Relaxed structures from a DFT study of these cases:
- an O vacancy with added N near the interface of amorphous Al2O3 on amorphous InGaZn4O7
- an O vacancy near the interface of amorphous Al2O3 on amorphous InGaZn4O7

They can include metastable forms and reference structures, such as a clean host or a free molecule. Learned potentials proposed many of the starting structures, and made any amorphous part.

A periodic cell (Al52Ga11In11NO154Zn44, net moment 1 μB), relaxed in r2SCAN:
273
Lattice="11 0 0 0 11 0 0 0 25.5228" pbc="T T T"
Al 3.612 1.351 0.05
Zn 3.549 4.391 0.052
Zn 0.546 1.331 0.212
O 5.506 3.897 0.178
O 8.548 7.749 0.172
Al 10.671 4.577 0.353
Zn 2.232 6.968 0.385
Zn 5.074 8.633 0.385
Ga 6.632 0.497 0.515
Zn 10.502 7.902 0.457
O 6.987 9.726 0.582
In 7.55 5.811 0.677
O 3.193 8.84 0.793
Zn 8.611 2.3 1.425
O 2.979 5.598 1.446
O 5.997 7.197 1.431
O 3.944 1.874 1.705
O 10.417 1.556 1.838
O 6.863 1.367 2.118
O 7.755 3.976 2.074
O 10.843 4.471 2.144
O 0.861 7.603 2.097
In 7.739 8.45 2.125
In 5.693 3.197 2.28
Zn 4.449 6.52 2.389
Zn 1.341 5.701 2.591
O 8.677 6.595 2.563
Zn 2.353 8.899 2.64
Zn 10.731 10.895 2.81
O 9.537 9.368 2.947
O 1.674 10.682 3.028
Ga 3.044 0.954 3.058
Zn 0.332 2.776 3.171
O 4.872 4.882 3.328
Zn 10.483 7.695 3.549
In 8.947 4.819 3.644
O 3.791 7.911 3.625
O 6.945 9.585 3.653
Zn 6.312 0.62 3.844
O 2.161 2.439 3.809
O 4.405 10.982 3.812
O 5.477 2.513 4.389
O 1.953 5.467 4.449
Zn 5.252 8.968 4.444
Ga 8.647 10.023 4.596
O 10.208 3.367 4.714
In 3.43 3.85 4.675
O 10.288 0.168 4.796
Zn 5.743 5.766 4.835
O 0.924 8.374 4.855
O 9.961 6.3 5.037
Zn 2.606 7.304 5.085
O 7.672 0.45 5.34
O 7.568 5.024 5.276
Zn 1.008 10.316 5.276
O 6.364 7.397 5.57
Zn 4.32 0.565 5.681
In 0.386 4.83 5.757
O 8.936 8.641 5.775
Zn 9.451 1.59 5.905
Ga 8.138 6.869 5.918
O 4.656 4.675 6.096
O 2.47 0.271 6.167
In 6.468 3.251 6.175
O 5.054 9.78 6.208
In 10.752 7.949 6.622
O 1.865 3.6 6.656
O 3.292 7.736 6.829
Zn 6.655 10.82 6.9
O 5.418 1.478 7.034
Zn 1.557 1.675 7.009
O 8.22 2.475 7.131
Zn 5.399 8.173 7.245
O 0.608 6.171 7.434
O 0.806 9.534 7.405
Zn 2.893 9.622 7.379
O 10.745 1.51 7.577
O 8.79 6.921 7.729
Zn 4.714 5.144 7.972
O 6.277 4.055 8.197
Zn 2.379 6.815 8.222
O 6.778 9.612 8.396
Zn 9.731 2.884 8.523
Ga 2.007 3.86 8.517
O 5.628 6.776 8.536
Zn 4.263 1.208 8.568
Zn 0.101 10.862 8.614
Zn 7.017 2.37 8.789
O 2.601 2.148 8.9
Zn 7.323 5.626 8.88
Zn 10.27 5.74 8.949
O 3.873 10.326 8.925
O 3.151 5.145 9.127
In 8.37 8.53 9.172
O 8.831 4.479 9.33
O 0.436 4.024 9.42
O 9.576 10.149 9.655
O 2.374 7.764 9.839
O 5.713 1.392 9.924
O 8.598 2.045 10.04
Zn 5.727 10.246 10.044
O 1.19 10.988 10.244
O 10.447 7.165 10.253
O 7.556 7.081 10.413
Zn 5.555 7.314 10.389
In 2.865 9.636 10.692
Ga 8.608 0.377 10.781
In 2.155 1.728 10.972
Ga 1.097 7.282 11.038
Ga 8.457 3.679 11.102
Zn 3.513 5.136 11.18
O 4.788 8.885 11.243
O 6.632 3.922 11.256
O 7.264 10.281 11.258
Ga 5.469 2.475 11.391
Zn 0.438 4.425 11.373
Zn 10.817 9.979 11.399
O 3.757 3.211 11.566
Zn 8.984 6.961 11.75
O 9.637 4.946 11.834
O 3.419 0.335 11.881
O 4.972 6.17 11.909
O 1.738 5.797 12.029
O 1.221 8.813 12.05
O 9.801 0.413 12.168
O 0.742 2.686 12.168
O 9.429 8.668 12.655
O 8.472 2.617 12.829
Zn 6.455 5.256 12.797
O 5.726 1.506 13.031
Zn 4.782 7.858 12.96
Zn 7.773 9.637 13.005
Ga 10.187 1.973 13.114
Al 4.222 0.553 13.402
O 8.052 6.285 13.576
Zn 0.029 8.574 13.7
Zn 9.662 5.271 13.789
Zn 4.323 3.486 13.872
O 3.068 7.53 13.886
Al 2.025 6.097 13.984
Ga 7.104 2.49 14.091
Zn 1.545 2.72 14.142
O 6.364 8.359 14.08
O 3.254 1.75 14.244
O 2.634 4.435 14.221
N 6.127 4.066 14.3
O 0.274 6.657 14.261
O 4.25 10.016 14.335
O 0.253 1.234 14.38
O 10.475 3.708 14.41
O 7.233 10.64 14.613
O 1.263 9.619 14.831
Al 7.633 7.377 14.922
Al 2.893 8.934 14.934
Al 5.811 9.763 15.255
Al 0.386 10.994 15.54
O 7.831 1.906 15.747
O 9.097 7.835 15.825
Al 6.072 4.92 15.937
Al 8.149 0.204 15.972
O 4.151 2.922 15.972
O 1.915 6.029 16.046
O 9.73 10.433 15.952
Al 10.707 3.755 16.125
Al 2.901 4.348 16.137
O 4.389 5.468 16.084
Al 0.262 6.705 16.085
O 6.796 6.506 16.176
O 1.415 3.232 16.274
O 5.293 0.131 16.562
O 10.168 5.425 16.634
O 3.232 8.431 16.576
O 6.414 8.936 16.71
O 7.457 4.23 16.957
Al 9.765 8.973 16.964
O 0.906 0.518 17.056
Al 4.734 1.705 17.106
O 0.369 8.2 17.077
O 9.814 2.871 17.284
Al 3.485 6.383 17.413
Al 7.928 2.555 17.485
Al 1.578 1.985 17.569
Al 8.633 5.376 17.602
O 7.725 0.061 17.723
Al 6.412 7.474 17.781
Al 1.977 8.642 17.816
O 3.039 4.631 17.95
O 3.231 1.502 18.015
Al 6.085 10.251 17.98
O 6.064 2.433 18.085
O 5.013 6.548 18.416
O 7.776 6.604 18.55
O 2.424 7.168 18.621
O 9.472 9.445 18.659
O 2.225 10.005 18.863
O 1.044 2.918 18.965
O 8.702 1.934 19.119
Al 10.153 3.067 19.143
O 5.954 8.822 19.075
Al 8.917 0.163 19.235
O 9.181 4.599 19.151
O 5.105 0.163 19.325
Al 3.329 0.308 19.295
Al 2.474 4.152 19.527
Al 5.706 3.098 19.676
O 6.433 4.686 20.038
O 3.924 3.089 20.129
O 1.104 5.295 20.075
Al 5.167 5.924 20.063
Al 9.979 8.513 20.062
Al 8.141 5.637 20.172
O 0.707 8.397 20.164
O 10.662 0.266 20.259
Al 2.002 6.954 20.332
Al 1.164 10.131 20.434
O 9.291 7.013 20.471
O 3.55 5.566 20.634
Al 5.029 8.63 20.573
O 7.752 10.789 20.558
O 2.433 0.4 20.814
Al 6.111 0.341 20.877
O 10.489 3.032 20.979
O 3.299 8.326 20.982
O 5.928 2.076 21.112
O 5.846 7.141 21.181
Al 0.524 4.378 21.436
Al 10.736 1.426 21.684
O 9.517 9.192 21.655
O 5.285 9.978 21.658
Al 4.301 2.615 21.849
O 2.141 3.781 22.043
O 8.345 5.555 22.037
O 1.816 6.64 22.148
Al 9.014 7.304 22.199
Al 8.398 10.48 22.233
O 0.93 10.072 22.375
O 9.226 1.119 22.535
Al 3.262 5.326 22.508
Al 2.341 0.315 22.6
O 3.971 1.137 22.765
O 4.703 4.075 22.818
Al 2.959 8.061 22.756
O 1.064 1.615 22.945
O 6.821 0.328 22.981
O 10.755 4.832 22.98
O 7.612 7.947 23.004
Al 5.961 7.211 23.084
O 4.199 6.819 23.159
O 10.419 7.496 23.289
O 7.534 3.376 23.404
Al 8.93 4.587 23.354
Al 10.601 9.311 23.391
Al 5.056 10.557 23.389
O 3.245 9.842 23.494
Al 7.889 1.658 23.555
Al 0.803 6.358 23.671
Al 1.638 3.261 23.775
O 8.945 9.946 23.907
Al 6.024 4.218 24.01
O 2.266 5.087 24.098
O 5.736 8.864 24.098
O 6.528 5.879 24.212
O 1.928 7.862 24.238
Al 7.684 8.884 24.562
O 3.023 2.735 24.752
Al 2.108 9.566 25.023
O 5.038 0.412 25.087
O 0.39 3.159 25.112
O 9.057 4.725 25.139
O 0.284 9.537 25.103
O 8.007 1.47 25.28
O 0.328 6.146 25.44
O 2.167 0.322 25.501

A periodic cell (Al52Ga11In11NO154Zn44, charge -1), relaxed in r2SCAN:
273
Lattice="11 0 0 0 11 0 0 0 25.5228" pbc="T T T"
Al 3.624 1.366 0.052
Zn 3.575 4.417 0.056
Zn 0.548 1.33 0.206
O 5.528 3.912 0.182
O 8.553 7.753 0.177
Al 10.681 4.586 0.364
Zn 2.235 6.987 0.399
Zn 5.08 8.641 0.39
Ga 6.65 0.509 0.523
Zn 10.508 7.911 0.453
O 7.007 9.739 0.59
In 7.552 5.814 0.675
O 3.204 8.853 0.802
Zn 8.616 2.311 1.445
O 2.983 5.61 1.449
O 5.998 7.2 1.437
O 3.948 1.883 1.711
O 10.417 1.554 1.833
O 6.873 1.371 2.131
O 7.749 3.987 2.074
O 0.863 7.604 2.089
In 7.736 8.448 2.125
O 10.843 4.474 2.151
In 5.689 3.197 2.288
Zn 4.452 6.52 2.398
Zn 1.344 5.703 2.591
O 8.683 6.596 2.567
Zn 2.348 8.903 2.644
Zn 10.717 10.885 2.799
O 9.527 9.358 2.94
Ga 3.032 0.95 3.047
O 1.66 10.684 2.996
Zn 0.323 2.77 3.166
O 4.847 4.876 3.334
Zn 10.46 7.672 3.527
O 3.776 7.906 3.624
O 6.933 9.58 3.649
In 8.927 4.815 3.651
O 2.147 2.431 3.798
O 4.392 10.975 3.795
Zn 6.293 0.621 3.852
O 5.482 2.511 4.377
O 1.936 5.457 4.447
Zn 5.25 8.942 4.444
Ga 8.628 10.01 4.595
O 10.177 3.346 4.7
In 3.405 3.835 4.69
O 10.256 0.155 4.777
O 0.889 8.341 4.833
Zn 5.71 5.744 4.85
O 9.943 6.275 5.035
Zn 2.58 7.295 5.074
O 7.653 0.435 5.349
O 7.542 5.013 5.277
Zn 0.952 10.277 5.274
O 6.324 7.382 5.569
Zn 4.276 0.521 5.672
In 0.362 4.804 5.747
O 8.901 8.613 5.763
Zn 9.415 1.586 5.891
Ga 8.093 6.848 5.921
O 2.427 0.226 6.126
O 4.641 4.645 6.109
In 6.44 3.225 6.188
O 5.035 9.759 6.191
O 1.847 3.581 6.615
In 10.712 7.9 6.607
O 3.251 7.729 6.818
Zn 6.617 10.808 6.899
O 5.375 1.458 6.996
Zn 1.535 1.646 6.971
O 8.193 2.467 7.139
Zn 5.345 8.165 7.26
O 0.565 6.131 7.43
O 0.749 9.509 7.35
Zn 2.825 9.604 7.383
O 10.707 1.505 7.521
O 8.754 6.883 7.72
Zn 4.69 5.106 7.998
O 6.257 4.025 8.213
Zn 2.359 6.758 8.192
O 6.706 9.586 8.384
Zn 9.719 2.856 8.536
Ga 2.002 3.816 8.491
O 5.592 6.753 8.533
Zn 0.023 10.848 8.533
Zn 4.26 1.175 8.56
O 2.551 2.071 8.769
Zn 7.021 2.355 8.82
Zn 7.29 5.572 8.925
O 3.831 10.294 8.905
Zn 10.238 5.706 8.951
O 3.108 5.12 9.096
In 8.28 8.485 9.141
O 0.423 3.957 9.401
O 8.817 4.439 9.375
O 9.509 10.097 9.566
O 2.325 7.72 9.798
O 5.722 1.326 9.889
O 8.605 1.995 10.053
Zn 5.699 10.219 10.076
O 1.117 10.932 10.133
O 10.426 7.127 10.251
O 7.509 7.031 10.397
Zn 5.491 7.257 10.398
In 2.811 9.574 10.653
Ga 8.581 0.312 10.756
In 2.107 1.661 10.856
Ga 1.091 7.201 11.029
Ga 8.45 3.634 11.162
O 4.75 8.849 11.231
Zn 10.762 9.792 11.226
O 3.683 3.108 11.252
O 6.618 3.862 11.277
Zn 0.416 4.392 11.348
Zn 3.49 5.016 11.296
O 7.276 10.183 11.251
Ga 5.422 2.421 11.378
Zn 8.923 6.955 11.739
O 3.157 0.212 11.899
O 9.642 4.935 11.874
O 4.933 6.132 11.933
O 1.717 5.743 12.04
O 1.189 8.749 12.008
O 9.858 0.267 12.077
O 0.784 2.668 12.159
O 9.43 8.647 12.624
O 8.611 2.528 12.792
Zn 6.381 5.208 12.839
O 5.513 1.392 12.891
Ga 10.293 1.79 12.935
Zn 4.764 7.85 12.986
Zn 7.769 9.611 13.044
Al 4.057 0.485 13.346
O 8.018 6.355 13.548
Zn 0.033 8.613 13.671
Zn 9.74 5.496 13.768
O 3.017 7.567 13.862
Al 2.067 6.086 14.035
Zn 1.785 2.694 14.085
O 6.327 8.344 14.115
O 2.717 4.444 14.223
Zn 4.92 2.851 14.258
O 0.275 6.666 14.29
O 4.236 9.984 14.324
O 0.223 1.44 14.435
O 3.338 1.658 14.386
N 6.418 4.087 14.391
Ga 8.021 3.146 14.482
O 9.801 3.854 14.725
O 7.271 10.597 14.66
O 1.246 9.707 14.765
Al 2.862 8.966 14.92
Al 7.587 7.355 14.961
Al 5.793 9.793 15.254
Al 0.404 0.095 15.511
O 9.047 7.919 15.832
O 7.975 1.924 15.908
Al 8.157 0.216 16.002
O 4.413 5.724 16.016
O 1.935 6.095 16.029
O 9.774 10.503 15.969
Al 3.059 4.428 16.083
Al 5.981 4.833 16.058
Al 0.297 6.749 16.13
O 1.448 3.339 16.22
O 4.607 3.268 16.236
Al 10.716 3.854 16.212
O 6.921 6.416 16.287
O 5.356 0.202 16.569
O 3.193 8.502 16.574
O 6.283 8.901 16.719
O 10.21 5.527 16.776
O 0.997 0.587 17.008
Al 9.772 9.029 16.957
O 7.466 4.192 17.07
O 0.38 8.271 17.061
Al 4.868 1.802 17.159
O 9.926 2.911 17.382
Al 3.495 6.488 17.384
Al 1.633 2.074 17.507
Al 8.015 2.567 17.622
Al 8.583 5.439 17.617
Al 6.424 7.477 17.816
Al 1.968 8.712 17.826
O 7.752 10.97 17.755
O 3.072 4.728 17.912
O 3.295 1.587 17.966
Al 6.074 10.246 17.975
O 6.205 2.343 18.26
O 5.018 6.577 18.445
O 2.434 7.237 18.624
O 7.772 6.636 18.652
O 9.528 9.441 18.686
O 2.209 10.077 18.87
O 1.135 2.951 18.962
O 6 8.844 19.114
O 8.804 1.898 19.167
Al 10.223 3.096 19.176
O 9.175 4.594 19.183
O 5.074 0.148 19.328
Al 8.938 0.132 19.259
Al 3.313 0.393 19.268
Al 2.521 4.193 19.471
Al 5.754 3.116 19.757
O 3.954 3.125 20.129
O 6.453 4.709 20.105
O 1.153 5.309 20.08
Al 5.195 5.954 20.084
Al 10.024 8.51 20.086
Al 8.178 5.647 20.209
O 0.749 8.421 20.195
O 10.693 0.262 20.3
Al 2.04 6.979 20.338
O 9.372 6.997 20.512
Al 1.194 10.159 20.453
Al 5.048 8.662 20.59
O 7.756 10.806 20.586
O 3.576 5.601 20.651
O 2.459 0.442 20.831
Al 6.099 0.35 20.84
O 10.561 3.042 20.994
O 3.319 8.354 21
O 5.905 2.066 21.178
O 5.857 7.173 21.212
Al 0.595 4.388 21.446
Al 10.755 1.433 21.704
O 9.532 9.202 21.67
O 5.303 10.01 21.68
Al 4.253 2.642 21.87
O 2.201 3.771 22.075
O 8.362 5.579 22.075
O 1.837 6.65 22.157
Al 9.04 7.322 22.222
Al 8.404 10.491 22.255
O 0.961 10.084 22.402
O 9.238 1.137 22.55
Al 3.292 5.35 22.523
Al 2.358 0.332 22.621
O 3.965 1.166 22.815
O 4.72 4.096 22.832
Al 2.977 8.081 22.769
O 1.073 1.627 22.975
O 10.794 4.833 22.983
O 7.631 7.97 23.015
O 6.849 0.32 23.052
Al 5.977 7.234 23.097
O 4.213 6.84 23.183
O 10.441 7.511 23.315
O 7.559 3.389 23.411
Al 8.966 4.591 23.362
Al 10.623 9.326 23.405
Al 5.081 10.582 23.406
O 3.27 9.853 23.511
Al 7.904 1.669 23.575
Al 0.826 6.37 23.681
Al 1.651 3.278 23.799
O 8.976 9.957 23.926
Al 6.046 4.232 24.01
O 2.282 5.108 24.11
O 5.753 8.875 24.114
O 6.537 5.896 24.223
O 1.94 7.878 24.248
Al 7.699 8.904 24.572
O 3.033 2.762 24.779
Al 2.125 9.581 25.031
O 5.05 0.421 25.11
O 0.399 3.169 25.128
O 9.073 4.736 25.144
O 0.301 9.553 25.122
O 8.024 1.492 25.3
O 0.339 6.152 25.446
O 2.18 0.339 25.498

A periodic cell (Al52Ga11In11NO154Zn44, charge -1), relaxed in r2SCAN:
273
Lattice="11 0 0 0 11 0 0 0 25.5228" pbc="T T T"
Al 3.607 1.348 0.043
Zn 3.546 4.389 0.048
Zn 0.542 1.324 0.21
O 5.499 3.882 0.173
O 8.548 7.744 0.169
Al 10.668 4.572 0.35
Zn 2.226 6.968 0.388
Zn 5.071 8.626 0.378
Ga 6.634 0.493 0.511
Zn 10.501 7.898 0.46
O 6.993 9.723 0.575
In 7.548 5.805 0.671
O 3.192 8.838 0.791
Zn 8.607 2.291 1.437
O 2.974 5.595 1.442
O 5.99 7.19 1.425
O 3.937 1.865 1.701
O 10.413 1.546 1.836
O 6.858 1.356 2.119
O 7.749 3.969 2.07
O 10.839 4.462 2.139
O 0.855 7.594 2.099
In 7.735 8.44 2.116
In 5.684 3.187 2.278
Zn 4.445 6.51 2.39
Zn 1.336 5.693 2.591
O 8.663 6.581 2.556
Zn 2.351 8.892 2.639
Zn 10.73 10.88 2.803
O 9.532 9.357 2.93
O 1.668 10.674 3
Ga 3.036 0.944 3.053
Zn 0.324 2.765 3.168
O 4.856 4.871 3.327
In 8.935 4.809 3.645
Zn 10.473 7.687 3.556
O 3.781 7.901 3.624
O 6.936 9.579 3.636
Zn 6.294 0.616 3.849
O 2.153 2.429 3.8
O 4.393 10.974 3.812
O 5.484 2.508 4.377
O 1.945 5.455 4.446
Zn 5.259 8.938 4.443
Ga 8.632 10.015 4.579
O 10.194 3.349 4.707
In 3.416 3.833 4.684
O 10.271 0.155 4.781
Zn 5.73 5.74 4.84
O 0.904 8.353 4.863
O 9.954 6.272 5.026
Zn 2.591 7.294 5.084
O 7.662 0.436 5.337
O 7.558 5.01 5.279
Zn 0.964 10.288 5.3
O 6.346 7.379 5.561
Zn 4.295 0.516 5.692
O 8.928 8.614 5.728
In 0.376 4.809 5.754
Zn 9.44 1.575 5.903
Ga 8.118 6.857 5.915
O 4.648 4.652 6.099
O 2.445 0.231 6.157
In 6.456 3.223 6.18
O 5.075 9.759 6.194
O 1.86 3.579 6.638
In 10.719 7.918 6.636
O 3.274 7.729 6.826
Zn 6.652 10.81 6.909
O 5.395 1.456 7.017
Zn 1.56 1.649 7.016
O 8.208 2.451 7.134
Zn 5.385 8.171 7.258
O 0.595 6.145 7.428
O 0.761 9.521 7.396
Zn 2.84 9.596 7.397
O 10.734 1.493 7.558
O 8.795 6.934 7.717
Zn 4.707 5.115 7.983
O 6.272 4.034 8.193
Zn 2.372 6.78 8.213
O 6.772 9.594 8.4
Zn 9.735 2.864 8.528
Ga 2.008 3.828 8.51
O 5.626 6.754 8.521
Zn 4.268 1.18 8.578
Zn 0.08 10.858 8.616
O 2.581 2.102 8.848
Zn 7.024 2.361 8.807
Zn 7.316 5.605 8.887
O 3.867 10.291 8.899
Zn 10.269 5.717 8.96
O 3.135 5.127 9.11
In 8.363 8.524 9.202
O 8.825 4.461 9.316
O 0.43 3.996 9.404
O 9.565 10.151 9.659
O 2.348 7.747 9.818
O 5.729 1.358 9.915
O 8.605 2.028 10.049
Zn 5.725 10.232 10.068
O 10.44 7.154 10.244
O 1.189 10.967 10.226
O 7.55 7.051 10.408
Zn 5.543 7.279 10.381
In 2.868 9.603 10.676
Ga 8.607 0.367 10.816
In 2.169 1.694 10.961
Ga 1.091 7.26 11.041
Ga 8.45 3.662 11.109
O 6.623 3.896 11.234
Zn 3.492 5.083 11.225
O 4.791 8.846 11.232
O 7.279 10.237 11.264
Ga 5.452 2.45 11.389
O 3.734 3.162 11.408
Zn 0.438 4.397 11.371
Zn 10.818 9.976 11.393
O 3.479 0.295 11.801
O 9.634 4.932 11.817
Zn 8.979 6.94 11.755
O 4.952 6.147 11.891
O 1.724 5.772 12.027
O 1.223 8.805 12.032
O 0.758 2.665 12.149
O 9.821 0.418 12.179
O 9.434 8.665 12.618
O 8.489 2.613 12.831
Zn 6.421 5.235 12.791
O 5.749 1.471 13.006
Zn 4.75 7.817 12.966
Zn 7.761 9.571 13.017
Ga 10.216 1.989 13.123
Al 4.194 0.543 13.369
O 8.046 6.277 13.564
Zn 0.03 8.578 13.677
Zn 9.647 5.255 13.781
O 3.023 7.529 13.871
Al 2.009 6.075 14.03
Ga 7.116 2.497 14.087
Zn 1.63 2.685 14.134
Zn 4.373 3.334 14.076
O 6.329 8.292 14.105
O 3.292 1.72 14.219
O 2.705 4.437 14.237
O 0.228 6.668 14.22
N 6.149 4.075 14.289
O 4.235 9.993 14.314
O 0.264 1.25 14.393
O 10.517 3.717 14.383
O 7.233 10.572 14.617
O 1.245 9.62 14.823
Al 2.872 8.929 14.921
Al 7.583 7.296 14.952
Al 5.782 9.74 15.242
Al 0.386 0.002 15.54
O 7.832 1.874 15.745
O 9.039 7.852 15.832
Al 8.138 0.176 15.961
Al 5.896 4.77 16.017
O 4.353 5.719 16.038
O 1.821 6.024 16.001
Al 0.179 6.712 16.047
O 9.735 10.437 15.955
Al 10.753 3.778 16.101
O 4.512 3.261 16.231
Al 2.973 4.435 16.16
O 1.487 3.261 16.263
O 6.893 6.357 16.264
O 5.317 0.16 16.545
O 10.078 5.424 16.569
O 3.182 8.443 16.58
O 6.295 8.874 16.706
O 0.927 0.528 17.049
O 7.367 4.135 17.012
Al 9.735 8.978 16.962
Al 4.815 1.779 17.103
O 0.327 8.193 17.065
O 9.861 2.859 17.239
Al 3.496 6.498 17.418
Al 1.607 2.003 17.531
Al 7.958 2.522 17.497
Al 8.488 5.398 17.501
O 7.731 10.973 17.71
Al 6.411 7.456 17.809
Al 1.919 8.668 17.808
O 3.268 1.524 17.956
O 3.036 4.751 17.952
Al 6.059 10.233 17.96
O 6.16 2.289 18.206
O 5.006 6.575 18.461
O 7.766 6.608 18.6
O 2.41 7.224 18.632
O 9.487 9.425 18.672
O 1.083 2.934 18.939
O 2.184 10.032 18.852
O 8.777 1.889 19.078
Al 10.179 3.079 19.087
O 9.159 4.581 19.071
O 6.006 8.826 19.099
Al 8.923 0.129 19.227
O 5.059 0.105 19.322
Al 3.303 0.332 19.255
Al 2.491 4.182 19.495
Al 5.734 3.082 19.702
O 3.934 3.101 20.109
O 6.44 4.675 20.057
O 1.117 5.302 20.076
Al 8.182 5.613 20.143
Al 5.181 5.918 20.088
Al 9.993 8.49 20.068
O 0.716 8.403 20.186
O 10.664 0.25 20.275
Al 2.009 6.967 20.337
Al 1.164 10.138 20.436
O 9.351 6.971 20.479
O 3.557 5.573 20.648
Al 5.04 8.633 20.572
O 7.747 10.808 20.558
Al 6.087 0.326 20.83
O 2.437 0.409 20.806
O 10.499 3.037 20.941
O 3.309 8.332 20.99
O 5.9 2.048 21.137
O 5.843 7.144 21.203
Al 0.54 4.368 21.422
O 9.498 9.177 21.647
Al 10.725 1.436 21.666
O 5.3 9.978 21.667
Al 4.266 2.615 21.842
O 2.156 3.767 22.045
O 8.349 5.538 22.027
O 1.822 6.64 22.151
Al 9.017 7.287 22.194
Al 8.393 10.483 22.23
O 0.937 10.063 22.384
O 9.222 1.127 22.531
Al 3.265 5.326 22.51
Al 2.336 0.314 22.596
O 3.953 1.142 22.779
O 4.699 4.069 22.817
Al 2.967 8.061 22.759
O 1.051 1.616 22.934
O 6.832 0.309 23.024
O 10.765 4.811 22.972
O 7.621 7.925 23.015
Al 5.962 7.206 23.089
O 4.198 6.814 23.175
Al 8.934 4.575 23.345
O 10.422 7.487 23.286
O 7.534 3.368 23.405
Al 10.603 9.302 23.388
Al 5.065 10.56 23.389
O 3.251 9.837 23.496
Al 7.89 1.651 23.564
Al 0.806 6.353 23.668
Al 1.627 3.259 23.772
O 8.955 9.941 23.901
Al 6.021 4.206 24.006
O 2.26 5.084 24.096
O 5.741 8.856 24.098
O 6.524 5.867 24.215
O 1.928 7.859 24.239
Al 7.688 8.882 24.556
O 3.008 2.735 24.758
Al 2.108 9.563 25.017
O 5.035 0.407 25.091
O 0.381 3.152 25.111
O 9.058 4.723 25.13
O 0.284 9.529 25.105
O 8.014 1.47 25.289
O 0.326 6.141 25.437
O 2.162 0.32 25.488
